Relaxed surfaces of V2S2O11 (P21/c)

Miller indices refer to the conventional cell with roughly a = 9.9 Å, b = 8.9 Å, c = 9.5 Å, beta = 104.6°. A slab's termination, or an adsorbate's site, needn't be the most stable one. Unless it was free, the lattice is the bulk crystal's, which may come from another functional.

A (110) slab (88 O, 16 S and 16 V atoms), relaxed in RPBE:
120
Lattice="9.8223 0 0 -2.9719 13.4863 0 0 0 28.616" pbc="T T F"
O 4.681 6.213 6.856
O 4.003 0.676 7.227
O 2.501 10.972 7.165
O 5.253 3.677 7.968
O 7.396 2.461 8.173
V 4.954 5.498 8.238
O 0.577 2.78 8.454
S 2.236 11.074 8.57
V 3.91 0.57 8.792
O -2.078 10.956 8.765
S 6.23 2.846 8.909
O 0.853 10.406 8.919
O 6.379 6.137 8.972
O -0.337 12.77 9.042
O 2.222 12.486 9.133
O 2.725 1.934 9.258
O 5.408 1.692 9.436
O 3.532 5.834 9.415
O 3.261 10.303 9.394
S 1.259 2.347 9.642
V -0.749 11.169 9.592
O -1.076 5.288 9.892
O 6.454 3.723 10.125
O 6.14 9.093 10.323
O 0.651 1.291 10.46
V 7.331 5.53 10.51
O 1.506 3.586 10.559
O 3.221 7.897 10.601
O -1.205 9.279 10.598
S 3.561 6.457 10.854
S 7.316 8.785 11.12
O 7.491 7.252 11.241
V 3.544 9.76 11.278
O 4.847 6.23 11.484
O 4.4 11.533 11.456
O -0.64 11.646 11.508
O 3.39 0.409 11.596
O 2.41 5.84 11.589
O 2.135 10.033 11.908
O 3.709 3.387 12.083
O 5.569 13.478 12.219
V 2.237 3.9 12.281
O 7.416 4.764 12.289
S -0.25 12.853 12.346
O 8.613 2.671 12.514
O 7.183 9.288 12.555
O 4.49 9.161 12.686
S 4.683 12.356 12.714
O -0.008 4.821 12.835
V 0.108 1.232 13.02
O 1.41 2.464 12.974
O -1.548 13.264 13.017
S 8.568 4.09 13.052
O 3.375 12.949 13.157
O 0.629 12.305 13.461
O 5.342 11.555 13.744
V 5.763 9.112 13.955
O 2.604 4.74 14.14
O 1.144 7.64 14.067
O 5.946 7.575 14.215
O 4.783 1.205 14.401
O -0.237 1.139 14.549
O 8.125 4.04 14.476
V 1.994 13.154 14.661
O 2.415 10.711 14.872
O 7.129 9.961 15.155
O 4.382 9.316 15.459
S 2.161 4.689 15.564
O -0.503 6.315 15.642
V 0.799 7.547 15.596
O -0.517 9.002 15.599
O 0.914 3.959 15.781
S 3.074 9.909 15.902
O 3.267 13.104 15.93
O 2.116 6.108 16.102
O 0.574 12.978 16.061
O 3.313 4.016 16.327
V 8.492 4.879 16.335
S -1.815 9.412 16.27
O 2.188 8.787 16.397
O 7.02 5.393 16.533
O 5.622 12.233 16.708
O 8.319 2.939 17.027
O 7.339 8.371 17.02
O 5.882 2.549 17.132
O -1.425 10.62 17.108
O 3.357 10.733 17.16
V 4.213 12.506 17.338
O 3.238 1.527 17.375
S 0.441 13.481 17.496
S 7.168 2.323 17.762
O 7.508 0.882 18.015
O -0.86 12.987 18.018
V 3.399 3.25 18.106
O -0.599 5.193 18.057
O 0.256 7.489 18.156
O 1.617 13.172 18.293
O 4.275 5.057 18.491
O 1.983 3.491 18.724
S -0.352 6.432 18.974
V -1.316 11.097 19.024
O 7.197 2.945 19.201
O 5.321 7.088 19.18
O 4.496 11.963 19.222
O 8.004 6.846 19.358
O 5.536 9.779 19.484
O 4.35 2.642 19.644
O -1.728 9.495 19.574
S 4.499 5.934 19.707
O 6.904 11.86 19.697
V 6.819 8.209 19.824
O 0.013 11.31 19.851
S 5.521 11.191 20.046
O 0.33 6 20.162
V 5.775 3.282 20.378
O 3.334 6.318 20.443
O 5.476 5.102 20.648
O 6.726 8.104 21.389
O 5.257 11.294 21.451
O 6.048 2.566 21.76

A (110) slab with H added as an adsorbate (1 H, 88 O, 16 S and 16 V atoms, net moment 1 μB), relaxed in RPBE with the first 91 atoms held:
121
Lattice="9.8223 0 0 -2.9719 13.4863 0 0 0 28.616" pbc="T T F"
O 4.681 6.213 5.606
O 2.501 10.972 5.915
O 4.003 0.676 5.977
O 5.253 3.677 6.718
O 7.396 2.461 6.923
V 4.954 5.498 6.988
O 0.577 2.78 7.204
S 2.236 11.074 7.32
V 3.91 0.57 7.542
O -2.078 10.956 7.515
S 6.23 2.846 7.659
O 6.379 6.137 7.722
O 0.853 10.406 7.669
O -0.337 12.77 7.792
O 2.222 12.486 7.883
O 2.725 1.934 8.008
O 3.261 10.303 8.144
O 5.408 1.692 8.186
O 3.532 5.834 8.165
V -0.749 11.169 8.342
S 1.259 2.347 8.392
O -1.076 5.288 8.642
O 6.454 3.723 8.875
O 6.14 9.093 9.073
O 0.651 1.291 9.21
O 1.506 3.586 9.309
V 7.331 5.53 9.26
O -1.205 9.279 9.348
O 3.221 7.897 9.351
S 3.561 6.457 9.604
S 7.316 8.785 9.87
O 7.491 7.252 9.991
V 3.544 9.76 10.028
O 4.847 6.23 10.234
O 4.4 11.533 10.206
O 3.39 0.409 10.346
O 2.41 5.84 10.339
O -0.64 11.646 10.258
O 2.135 10.033 10.658
O 3.709 3.387 10.833
V 2.237 3.9 11.031
O 7.416 4.764 11.039
O 5.569 13.478 10.969
S -0.25 12.853 11.096
O 8.613 2.671 11.264
O 7.183 9.288 11.305
O 4.49 9.161 11.436
S 4.683 12.356 11.464
O -0.008 4.821 11.585
O 1.41 2.464 11.724
V 0.108 1.232 11.77
S 8.568 4.09 11.802
O -1.548 13.264 11.767
O 3.375 12.949 11.907
O 0.629 12.305 12.211
O 5.342 11.555 12.494
V 5.763 9.112 12.705
O 1.144 7.64 12.817
O 2.604 4.74 12.89
O 5.946 7.575 12.965
O 4.783 1.205 13.151
O 8.125 4.04 13.226
O -0.237 1.139 13.299
V 1.994 13.154 13.411
O 2.415 10.711 13.622
O 7.129 9.961 13.905
O 4.382 9.316 14.209
S 2.161 4.689 14.314
V 0.799 7.547 14.346
O -0.517 9.002 14.349
O -0.503 6.315 14.392
O 0.914 3.959 14.531
S 3.074 9.909 14.652
O 3.267 13.104 14.68
O 0.574 12.978 14.811
O 2.116 6.108 14.852
S -1.815 9.412 15.02
O 3.313 4.016 15.077
V 8.492 4.879 15.085
O 2.188 8.787 15.147
O 7.02 5.393 15.283
O 5.622 12.233 15.458
O 8.319 2.939 15.777
O 7.339 8.371 15.77
O 5.882 2.549 15.882
O -1.425 10.62 15.858
O 3.357 10.733 15.91
O 3.238 1.527 16.125
V 4.213 12.506 16.088
S 0.441 13.481 16.246
S 7.168 2.323 16.512
O 7.517 0.89 16.768
O -0.862 12.987 16.769
V 3.413 3.248 16.867
O -0.565 5.208 16.895
O 0.238 7.534 17.032
O 1.616 13.157 17.04
O 4.35 5.054 17.24
O 2.005 3.526 17.502
S -0.466 6.472 17.73
V -1.328 11.125 17.774
O 7.19 2.966 17.946
O 4.442 11.995 17.974
O 5.231 7.123 18.105
O 8.001 6.768 18.261
O 4.366 2.611 18.42
O -1.826 9.537 18.366
O 5.433 9.836 18.445
O 6.85 11.909 18.419
S 4.45 5.906 18.484
O -0.017 11.307 18.636
V 6.728 8.336 18.756
H 1.309 6.083 18.886
S 5.485 11.307 18.856
O 0.324 6.039 19.021
V 5.765 3.278 19.142
O 3.177 6.207 19.108
O 5.351 5.091 19.49
O 5.232 11.542 20.248
O 6.753 8.187 20.321
O 6.052 2.549 20.515

A (110) slab with H added as an adsorbate (1 H, 88 O, 16 S and 16 V atoms, net moment 1 μB), relaxed in r2SCAN with the first 38 atoms held:
121
Lattice="9.5254 0 0 -2.5892 13.125 0 0 0 28.2249" pbc="T T F"
O 4.921 5.689 5.542
O 2.951 10.903 5.95
O 4.389 0.63 6.244
O 5.574 3.284 6.806
V 5.227 5.09 6.946
O 0.736 2.592 7.252
O -1.545 10.572 7.312
S 2.705 10.754 7.333
O 7.607 2.095 7.443
O 1.356 10.03 7.571
O 6.559 5.893 7.652
O 0.138 12.378 7.712
V 4.061 0.472 7.754
S 6.382 2.58 7.942
O 2.901 1.901 8.019
O 3.737 9.911 8.012
O 3.837 5.481 8.106
O 2.643 12.031 8.123
V -0.26 10.763 8.176
S 1.468 2.262 8.418
O 5.492 1.548 8.526
O -0.748 4.995 8.685
O 6.465 3.63 9.01
O 6.324 8.874 9.014
O -0.745 8.992 9.143
O 3.686 7.598 9.165
O 0.932 1.222 9.292
O 1.669 3.52 9.266
V 7.385 5.351 9.255
S 3.919 6.175 9.474
S 7.52 8.563 9.758
O 7.661 7.072 9.922
V 4.027 9.393 9.878
O 4.89 11.117 10.048
O 3.582 0.276 10.127
O 5.193 5.921 10.095
O -0.125 11.226 10.083
O 2.77 5.678 10.244
O 2.619 9.714 10.449
O 3.949 3.224 10.593
O 6.012 13.05 10.789
V 2.53 3.778 10.912
S 0.33 12.384 10.901
O 8.696 2.625 11.063
O 7.525 4.709 11.057
O 7.478 9.137 11.14
O 4.872 8.806 11.333
S 5.136 11.954 11.27
O 0.391 4.704 11.48
V 0.431 1.167 11.562
O 1.731 2.371 11.628
O -0.89 12.849 11.621
S 8.683 3.982 11.677
O 3.837 12.542 11.67
O 1.222 11.828 11.96
O 5.747 11.174 12.326
O 2.937 4.642 12.627
V 6.154 8.87 12.569
O 1.767 7.387 12.667
O 6.463 7.366 12.816
O 4.807 1.077 12.901
O 0.004 1.062 13.055
O 8.314 3.832 13.105
V 2.53 12.701 13.154
O 2.969 10.398 13.383
O 7.485 9.737 13.752
S 2.602 4.466 14.054
O 0.027 6.092 14.115
O 0.081 8.733 14.104
O 4.874 9.033 14.054
V 1.358 7.292 14.165
O 1.346 3.768 14.26
S 3.574 9.63 14.448
O 3.825 12.781 14.382
O 1.242 12.404 14.58
O 3.733 3.732 14.663
O 2.572 5.833 14.675
V -0.755 4.685 14.801
S -1.143 9.203 14.816
O 2.7 8.532 14.931
O 7.374 5.255 15.189
O 6.066 11.938 15.306
O 8.448 2.803 15.535
O 7.729 8.184 15.598
O -0.699 10.37 15.623
O 3.665 1.373 15.737
O 3.821 10.466 15.665
O 6.025 2.69 15.771
V 4.636 12.214 15.851
S 1.198 13.032 15.953
S 7.312 2.339 16.342
O 0.86 7.242 16.429
V 3.929 3.124 16.528
O 0.191 4.904 16.479
O 7.474 0.899 16.587
O -0.069 12.599 16.569
O 2.384 12.684 16.703
O 4.634 4.931 16.798
H 1.525 3.928 16.864
O 2.353 3.39 17.016
O 5.863 6.891 17.194
S 0.344 6.209 17.316
V -0.561 10.86 17.538
O 6.063 9.549 17.59
O 7.461 2.975 17.724
O -1.081 6.533 17.707
O 4.954 11.665 17.716
S 4.918 5.946 17.855
V 7.26 8.001 17.949
O -0.948 9.224 17.981
O -2.187 11.558 18.141
O 4.717 2.588 18.18
O 3.792 6.563 18.438
S 5.993 10.825 18.382
O 0.696 11.049 18.44
O 1.113 5.872 18.459
V 6.045 3.371 18.881
O 5.742 5.192 18.935
O 6.943 7.844 19.461
O 5.76 10.666 19.767
O 6.298 2.82 20.317

A (110) slab with H added as an adsorbate (1 H, 88 O, 16 S and 16 V atoms, net moment 1 μB), relaxed in r2SCAN with the first 38 atoms held:
121
Lattice="9.5254 0 0 -2.5892 13.125 0 0 0 28.2249" pbc="T T F"
O 4.921 5.689 5.542
O 2.951 10.903 5.95
O 4.389 0.63 6.244
O 5.574 3.284 6.806
V 5.227 5.09 6.946
O 0.736 2.592 7.252
O -1.545 10.572 7.312
S 2.705 10.754 7.333
O 7.607 2.095 7.443
O 1.356 10.03 7.571
O 6.559 5.893 7.652
O 0.138 12.378 7.712
V 4.061 0.472 7.754
S 6.382 2.58 7.942
O 2.901 1.901 8.019
O 3.737 9.911 8.012
O 3.837 5.481 8.106
O 2.643 12.031 8.123
V -0.26 10.763 8.176
S 1.468 2.262 8.418
O 5.492 1.548 8.526
O -0.748 4.995 8.685
O 6.465 3.63 9.01
O 6.324 8.874 9.014
O -0.745 8.992 9.143
O 3.686 7.598 9.165
O 0.932 1.222 9.292
O 1.669 3.52 9.266
V 7.385 5.351 9.255
S 3.919 6.175 9.474
S 7.52 8.563 9.758
O 7.661 7.072 9.922
V 4.027 9.393 9.878
O 4.89 11.117 10.048
O 3.582 0.276 10.127
O 5.193 5.921 10.095
O -0.125 11.226 10.083
O 2.77 5.678 10.244
O 2.62 9.718 10.448
O 3.948 3.229 10.588
O 6.007 13.052 10.782
V 2.53 3.782 10.914
S 0.33 12.385 10.903
O 8.72 2.626 11.023
O 7.544 4.708 11.053
O 7.472 9.137 11.14
O 4.863 8.8 11.33
S 5.137 11.956 11.265
V 0.433 1.175 11.549
O 0.413 4.701 11.458
O 1.74 2.372 11.631
O -0.895 12.85 11.616
S 8.706 3.976 11.664
O 3.834 12.545 11.666
O 1.218 11.839 11.97
O 5.739 11.178 12.326
O 2.978 4.627 12.648
V 6.136 8.873 12.565
O 1.756 7.389 12.673
O 6.456 7.375 12.823
O 4.832 1.078 12.911
O -0.004 1.067 13.041
O 8.357 3.798 13.083
V 2.558 12.7 13.154
O 2.936 10.403 13.395
O 7.459 9.767 13.729
O 4.841 9.029 14.045
S 2.622 4.478 14.071
O 0.037 6.058 14.068
O 0.029 8.716 14.081
V 1.316 7.264 14.164
O 1.406 3.732 14.283
O 3.826 12.76 14.395
S 3.54 9.618 14.451
O 1.221 12.446 14.601
O 3.801 3.79 14.706
O 2.584 5.839 14.685
V -0.742 4.649 14.826
S -1.195 9.177 14.784
O 2.663 8.53 14.934
O 7.364 5.204 15.142
O 6.082 11.817 15.262
O 8.551 2.75 15.475
O 6.128 2.521 15.631
O 7.648 8.199 15.573
O -0.71 10.354 15.605
O 3.793 10.45 15.674
O 3.66 1.406 15.776
V 4.686 12.159 15.843
S 1.167 13.053 15.964
S 7.402 2.255 16.245
O 0.128 4.932 16.439
O 0.78 7.247 16.406
O 7.627 0.827 16.541
V 3.963 3.135 16.495
O -0.082 12.632 16.609
O 4.902 4.803 16.82
O 2.344 12.711 16.751
O 2.574 3.48 17.077
S 0.232 6.215 17.291
V -0.551 10.784 17.429
O 5.699 6.926 17.488
O 7.495 2.932 17.618
O -1.225 6.507 17.593
O 4.932 11.64 17.696
O 5.97 9.497 17.814
O -2.199 11.543 17.934
S 4.911 5.787 17.972
O -1.013 9.224 18.018
O 4.776 2.488 18.072
V 7.252 7.983 18.155
H 1.556 11.621 18.156
S 6.019 10.868 18.401
O 0.859 10.985 18.412
O 0.947 5.931 18.478
O 3.643 6.095 18.505
V 6.113 3.258 18.811
O 5.774 5.047 19.048
O 7.156 7.754 19.689
O 5.881 10.939 19.807
O 6.437 2.586 20.179

A (110) slab with H added as an adsorbate (1 H, 88 O, 16 S and 16 V atoms, net moment 1 μB), relaxed in r2SCAN with the first 38 atoms held:
121
Lattice="9.5254 0 0 -2.5892 13.125 0 0 0 28.2249" pbc="T T F"
O 4.921 5.689 5.542
O 2.951 10.903 5.95
O 4.389 0.63 6.244
O 5.574 3.284 6.806
V 5.227 5.09 6.946
O 0.736 2.592 7.252
O -1.545 10.572 7.312
S 2.705 10.754 7.333
O 7.607 2.095 7.443
O 1.356 10.03 7.571
O 6.559 5.893 7.652
O 0.138 12.378 7.712
V 4.061 0.472 7.754
S 6.382 2.58 7.942
O 2.901 1.901 8.019
O 3.737 9.911 8.012
O 3.837 5.481 8.106
O 2.643 12.031 8.123
V -0.26 10.763 8.176
S 1.468 2.262 8.418
O 5.492 1.548 8.526
O -0.748 4.995 8.685
O 6.465 3.63 9.01
O 6.324 8.874 9.014
O -0.745 8.992 9.143
O 3.686 7.598 9.165
O 0.932 1.222 9.292
O 1.669 3.52 9.266
V 7.385 5.351 9.255
S 3.919 6.175 9.474
S 7.52 8.563 9.758
O 7.661 7.072 9.922
V 4.027 9.393 9.878
O 4.89 11.117 10.048
O 3.582 0.276 10.127
O 5.193 5.921 10.095
O -0.125 11.226 10.083
O 2.77 5.678 10.244
O 2.62 9.715 10.449
O 3.947 3.227 10.603
O 6.024 13.043 10.784
V 2.527 3.783 10.913
S 0.333 12.383 10.901
O 8.696 2.62 11.06
O 7.521 4.706 11.068
O 7.476 9.138 11.143
O 4.87 8.805 11.339
S 5.147 11.952 11.268
O 0.388 4.702 11.473
V 0.436 1.167 11.562
O 1.728 2.372 11.633
O -0.881 12.848 11.629
S 8.681 3.98 11.668
O 3.85 12.548 11.672
O 1.233 11.824 11.953
O 5.755 11.17 12.324
O 2.907 4.651 12.625
O 1.754 7.379 12.609
V 6.154 8.865 12.566
O 6.455 7.36 12.813
O 4.811 1.064 12.908
O 0.002 1.057 13.054
O 8.323 3.822 13.104
V 2.542 12.689 13.147
O 2.982 10.398 13.371
O 7.48 9.71 13.782
S 2.598 4.467 14.06
O 0.042 6.079 14.112
V 1.375 7.283 14.112
O 0.073 8.7 14.114
O 4.879 9.037 14.066
O 1.34 3.782 14.284
S 3.574 9.631 14.444
O 3.851 12.774 14.38
O 1.269 12.367 14.576
O 3.738 3.756 14.652
O 2.568 5.853 14.664
V -0.732 4.655 14.78
S -1.143 9.173 14.837
O 2.691 8.524 14.9
O 7.393 5.213 15.174
O 6.067 11.847 15.302
O 8.566 2.812 15.54
O 7.737 8.16 15.638
O -0.681 10.338 15.639
O 3.639 1.35 15.704
O 6.138 2.574 15.688
O 3.792 10.46 15.67
V 4.654 12.208 15.839
S 1.214 13.03 15.933
S 7.409 2.301 16.303
V 3.927 3.109 16.527
O 0.165 4.968 16.527
O 0.869 7.297 16.49
O 7.642 0.865 16.555
O -0.052 12.567 16.554
O 4.849 4.877 16.747
O 2.399 12.703 16.698
O 2.527 3.436 17.134
S 0.271 6.244 17.27
O 5.82 6.938 17.336
V -0.551 10.894 17.525
O 7.508 2.955 17.682
O 6.028 9.567 17.699
O 4.939 11.686 17.737
S 4.948 5.852 17.846
O -1.056 6.552 17.836
O -0.987 9.257 18.014
V 7.22 8.076 18.057
O -2.191 11.588 18.122
O 4.798 2.505 18.186
O 3.695 6.352 18.33
H 2.095 6.024 18.355
S 5.988 10.893 18.427
O 0.713 11.032 18.428
O 1.111 5.949 18.514
V 6.096 3.312 18.858
O 5.705 5.156 18.984
O 6.977 7.9 19.58
O 5.784 10.788 19.822
O 6.391 2.73 20.278

A (110) slab (88 O, 16 S and 16 V atoms), relaxed in r2SCAN with the first 38 atoms held:
120
Lattice="9.5254 0 0 -2.5892 13.125 0 0 0 28.2249" pbc="T T F"
O 4.921 5.689 5.542
O 2.951 10.903 5.95
O 4.389 0.63 6.244
O 5.574 3.284 6.806
V 5.227 5.09 6.946
O 0.736 2.592 7.252
O -1.545 10.572 7.312
S 2.705 10.754 7.333
O 7.607 2.095 7.443
O 1.356 10.03 7.571
O 6.559 5.893 7.652
O 0.138 12.378 7.712
V 4.061 0.472 7.754
S 6.382 2.58 7.942
O 2.901 1.901 8.019
O 3.737 9.911 8.012
O 3.837 5.481 8.106
O 2.643 12.031 8.123
V -0.26 10.763 8.176
S 1.468 2.262 8.418
O 5.492 1.548 8.526
O -0.748 4.995 8.685
O 6.465 3.63 9.01
O 6.324 8.874 9.014
O -0.745 8.992 9.143
O 3.686 7.598 9.165
O 0.932 1.222 9.292
O 1.669 3.52 9.266
V 7.385 5.351 9.255
S 3.919 6.175 9.474
S 7.52 8.563 9.758
O 7.661 7.072 9.922
V 4.027 9.393 9.878
O 4.89 11.117 10.048
O 3.582 0.276 10.127
O 5.193 5.921 10.095
O -0.125 11.226 10.083
O 2.77 5.678 10.244
O 2.619 9.717 10.447
O 3.948 3.229 10.595
O 6.01 13.05 10.784
V 2.527 3.78 10.911
S 0.33 12.385 10.902
O 8.71 2.625 11.033
O 7.533 4.707 11.051
O 7.475 9.136 11.141
O 4.867 8.807 11.333
S 5.139 11.953 11.267
O 0.4 4.703 11.464
V 0.43 1.171 11.553
O 1.735 2.372 11.629
O -0.892 12.85 11.619
S 8.694 3.977 11.665
O 3.837 12.541 11.67
O 1.221 11.833 11.964
O 5.747 11.176 12.326
O 2.945 4.638 12.639
V 6.146 8.871 12.572
O 1.754 7.383 12.679
O 6.454 7.368 12.819
O 4.824 1.078 12.903
O -0.004 1.065 13.045
O 8.334 3.81 13.085
V 2.544 12.701 13.151
O 2.943 10.396 13.396
O 7.468 9.738 13.76
S 2.583 4.471 14.059
O 0.016 6.078 14.096
O 0.057 8.725 14.109
O 4.853 9.032 14.052
V 1.321 7.279 14.171
O 1.351 3.746 14.26
O 3.822 12.766 14.389
S 3.551 9.619 14.455
O 1.216 12.435 14.581
O 3.743 3.742 14.675
O 2.567 5.824 14.69
V -0.774 4.669 14.812
S -1.166 9.19 14.824
O 2.68 8.522 14.938
O 7.33 5.217 15.131
O 6.069 11.856 15.277
O 8.51 2.77 15.479
O 6.087 2.528 15.629
O 7.698 8.172 15.597
O -0.716 10.349 15.643
O 3.799 10.455 15.674
O 3.622 1.374 15.801
V 4.661 12.18 15.844
S 1.172 13.009 15.965
S 7.361 2.274 16.248
O 0.825 7.225 16.429
V 3.893 3.096 16.47
O 0.085 4.928 16.458
O 7.593 0.85 16.558
O -0.088 12.58 16.58
O 4.807 4.82 16.718
O 2.367 12.695 16.709
O 2.499 3.446 17.042
O 5.791 6.897 17.197
S 0.29 6.186 17.305
O 7.443 2.967 17.617
O 6.046 9.541 17.598
V -0.581 10.818 17.555
O -1.142 6.549 17.707
O 4.948 11.659 17.711
S 4.899 5.869 17.786
V 7.221 7.976 17.969
O -0.973 9.199 18.013
O 4.721 2.554 18.072
O -2.198 11.544 18.155
O 3.679 6.36 18.29
S 5.979 10.816 18.389
O 0.691 11.018 18.435
O 1.024 5.855 18.468
V 6.054 3.357 18.777
O 5.709 5.163 18.919
O 6.89 7.818 19.478
O 5.732 10.664 19.772
O 6.361 2.756 20.18

A (110) slab with CO added as an adsorbate (1 C, 89 O, 16 S and 16 V atoms), relaxed in r2SCAN with the first 38 atoms held:
122
Lattice="9.5254 0 0 -2.5892 13.125 0 0 0 28.2249" pbc="T T F"
O 4.921 5.689 5.542
O 2.951 10.903 5.95
O 4.389 0.63 6.244
O 5.574 3.284 6.806
V 5.227 5.09 6.946
O 0.736 2.592 7.252
O -1.545 10.572 7.312
S 2.705 10.754 7.333
O 7.607 2.095 7.443
O 1.356 10.03 7.571
O 6.559 5.893 7.652
O 0.138 12.378 7.712
V 4.061 0.472 7.754
S 6.382 2.58 7.942
O 2.901 1.901 8.019
O 3.737 9.911 8.012
O 3.837 5.481 8.106
O 2.643 12.031 8.123
V -0.26 10.763 8.176
S 1.468 2.262 8.418
O 5.492 1.548 8.526
O -0.748 4.995 8.685
O 6.465 3.63 9.01
O 6.324 8.874 9.014
O -0.745 8.992 9.143
O 3.686 7.598 9.165
O 0.932 1.222 9.292
O 1.669 3.52 9.266
V 7.385 5.351 9.255
S 3.919 6.175 9.474
S 7.52 8.563 9.758
O 7.661 7.072 9.922
V 4.027 9.393 9.878
O 4.89 11.117 10.048
O 3.582 0.276 10.127
O 5.193 5.921 10.095
O -0.125 11.226 10.083
O 2.77 5.678 10.244
O 2.619 9.717 10.447
O 3.948 3.228 10.592
O 6.011 13.05 10.783
V 2.527 3.78 10.91
S 0.329 12.385 10.902
O 8.709 2.624 11.038
O 7.533 4.707 11.054
O 7.475 9.136 11.141
O 4.868 8.807 11.333
S 5.138 11.955 11.266
O 0.4 4.701 11.469
V 0.431 1.171 11.554
O 1.735 2.371 11.628
O -0.892 12.85 11.618
S 8.693 3.977 11.67
O 3.836 12.545 11.666
O 1.221 11.835 11.964
O 5.745 11.178 12.326
O 2.946 4.635 12.636
V 6.146 8.874 12.572
O 1.743 7.384 12.662
O 6.457 7.372 12.823
O 4.83 1.084 12.901
O -0.002 1.065 13.047
O 8.333 3.808 13.091
V 2.547 12.705 13.148
O 2.945 10.4 13.387
O 7.465 9.746 13.758
S 2.585 4.477 14.057
O 0.013 6.077 14.091
O 0.051 8.727 14.095
O 4.853 9.035 14.05
V 1.315 7.282 14.156
O 1.356 3.748 14.263
S 3.548 9.621 14.446
O 3.828 12.764 14.383
O 1.223 12.444 14.58
O 3.75 3.755 14.676
O 2.566 5.833 14.679
V -0.774 4.67 14.817
S -1.167 9.196 14.819
O 2.675 8.523 14.921
O 7.331 5.22 15.137
O 6.067 11.835 15.278
O 8.519 2.784 15.515
O 7.697 8.182 15.597
O -0.706 10.354 15.634
O 6.1 2.54 15.662
O 3.788 10.454 15.67
O 3.647 1.385 15.8
V 4.66 12.173 15.841
S 1.182 13.02 15.963
S 7.373 2.268 16.276
O 0.83 7.243 16.411
O 7.61 0.838 16.544
V 3.9 3.115 16.469
O 0.095 4.945 16.459
O -0.082 12.595 16.575
O 4.767 4.857 16.719
O 2.374 12.697 16.708
O 2.498 3.436 17.039
O 5.81 6.888 17.229
S 0.308 6.206 17.294
V -0.579 10.826 17.544
O 6.041 9.535 17.623
O 7.457 2.918 17.663
O -1.117 6.569 17.716
O 4.942 11.653 17.711
S 4.897 5.871 17.812
V 7.225 7.978 17.984
O -0.974 9.211 18.008
O 4.739 2.593 18.066
O -2.201 11.549 18.139
O 3.696 6.392 18.336
O 1.062 5.883 18.448
S 5.98 10.822 18.394
O 0.692 11.027 18.427
V 6.071 3.329 18.835
O 5.695 5.136 18.93
O 6.917 7.817 19.499
O 5.743 10.691 19.781
O 8.316 4.55 20.101
O 6.244 2.655 20.23
C -0.52 4.881 20.932

A (110) slab with CO added as an adsorbate (1 C, 89 O, 16 S and 16 V atoms), relaxed in r2SCAN with the first 38 atoms held:
122
Lattice="9.5254 0 0 -2.5892 13.125 0 0 0 28.2249" pbc="T T F"
O 4.921 5.689 5.542
O 2.951 10.903 5.95
O 4.389 0.63 6.244
O 5.574 3.284 6.806
V 5.227 5.09 6.946
O 0.736 2.592 7.252
O -1.545 10.572 7.312
S 2.705 10.754 7.333
O 7.607 2.095 7.443
O 1.356 10.03 7.571
O 6.559 5.893 7.652
O 0.138 12.378 7.712
V 4.061 0.472 7.754
S 6.382 2.58 7.942
O 2.901 1.901 8.019
O 3.737 9.911 8.012
O 3.837 5.481 8.106
O 2.643 12.031 8.123
V -0.26 10.763 8.176
S 1.468 2.262 8.418
O 5.492 1.548 8.526
O -0.748 4.995 8.685
O 6.465 3.63 9.01
O 6.324 8.874 9.014
O -0.745 8.992 9.143
O 3.686 7.598 9.165
O 0.932 1.222 9.292
O 1.669 3.52 9.266
V 7.385 5.351 9.255
S 3.919 6.175 9.474
S 7.52 8.563 9.758
O 7.661 7.072 9.922
V 4.027 9.393 9.878
O 4.89 11.117 10.048
O 3.582 0.276 10.127
O 5.193 5.921 10.095
O -0.125 11.226 10.083
O 2.77 5.678 10.244
O 2.619 9.716 10.447
O 3.948 3.231 10.596
O 6.015 13.048 10.784
V 2.526 3.781 10.911
S 0.331 12.384 10.901
O 8.711 2.624 11.037
O 7.534 4.706 11.052
O 7.475 9.135 11.142
O 4.867 8.806 11.334
S 5.141 11.954 11.267
O 0.402 4.703 11.462
V 0.432 1.171 11.555
O 1.736 2.372 11.631
O -0.888 12.85 11.622
S 8.696 3.978 11.666
O 3.841 12.547 11.669
O 1.225 11.829 11.959
O 5.747 11.176 12.326
O 2.941 4.647 12.636
V 6.146 8.868 12.572
O 1.755 7.392 12.678
O 6.454 7.365 12.818
O 4.815 1.075 12.897
O -0.002 1.065 13.046
O 8.34 3.812 13.088
V 2.544 12.699 13.145
O 2.953 10.402 13.389
O 7.466 9.734 13.763
S 2.589 4.481 14.058
O 0.023 6.083 14.098
O 0.06 8.732 14.112
O 4.856 9.031 14.052
V 1.326 7.286 14.171
O 1.359 3.754 14.267
O 3.821 12.776 14.386
S 3.556 9.627 14.452
O 1.215 12.419 14.571
O 3.754 3.757 14.669
O 2.574 5.834 14.687
V -0.771 4.675 14.815
S -1.164 9.194 14.827
O 2.681 8.534 14.937
O 7.334 5.228 15.127
O 6.072 11.883 15.279
O 8.504 2.782 15.495
O 6.082 2.531 15.604
O 7.708 8.173 15.605
O -0.721 10.357 15.643
O 3.603 1.376 15.748
O 3.805 10.466 15.668
V 4.659 12.197 15.843
S 1.162 13.015 15.945
S 7.345 2.287 16.251
O 0.841 7.229 16.432
V 3.9 3.082 16.456
O 0.087 4.936 16.462
O 7.575 0.864 16.571
O -0.099 12.59 16.564
O 4.828 4.801 16.74
O 2.354 12.716 16.699
O 2.513 3.439 17.046
O 5.822 6.886 17.18
S 0.31 6.189 17.309
O 7.401 2.991 17.613
O 6.052 9.546 17.583
V -0.587 10.837 17.554
O -1.111 6.563 17.734
O 4.941 11.659 17.708
S 4.935 5.866 17.789
O 4.728 2.479 18.017
V 7.236 7.984 17.959
O -0.966 9.216 18.014
O -2.206 11.555 18.151
O 3.72 6.372 18.295
S 5.975 10.816 18.38
O 0.678 11.053 18.442
O 1.058 5.848 18.461
V 5.996 3.341 18.778
O 5.754 5.171 18.918
O 6.886 7.832 19.466
O 5.729 10.656 19.762
O 6.343 2.709 20.157
C 3.111 3.946 20.353
O 2.183 4.051 20.979
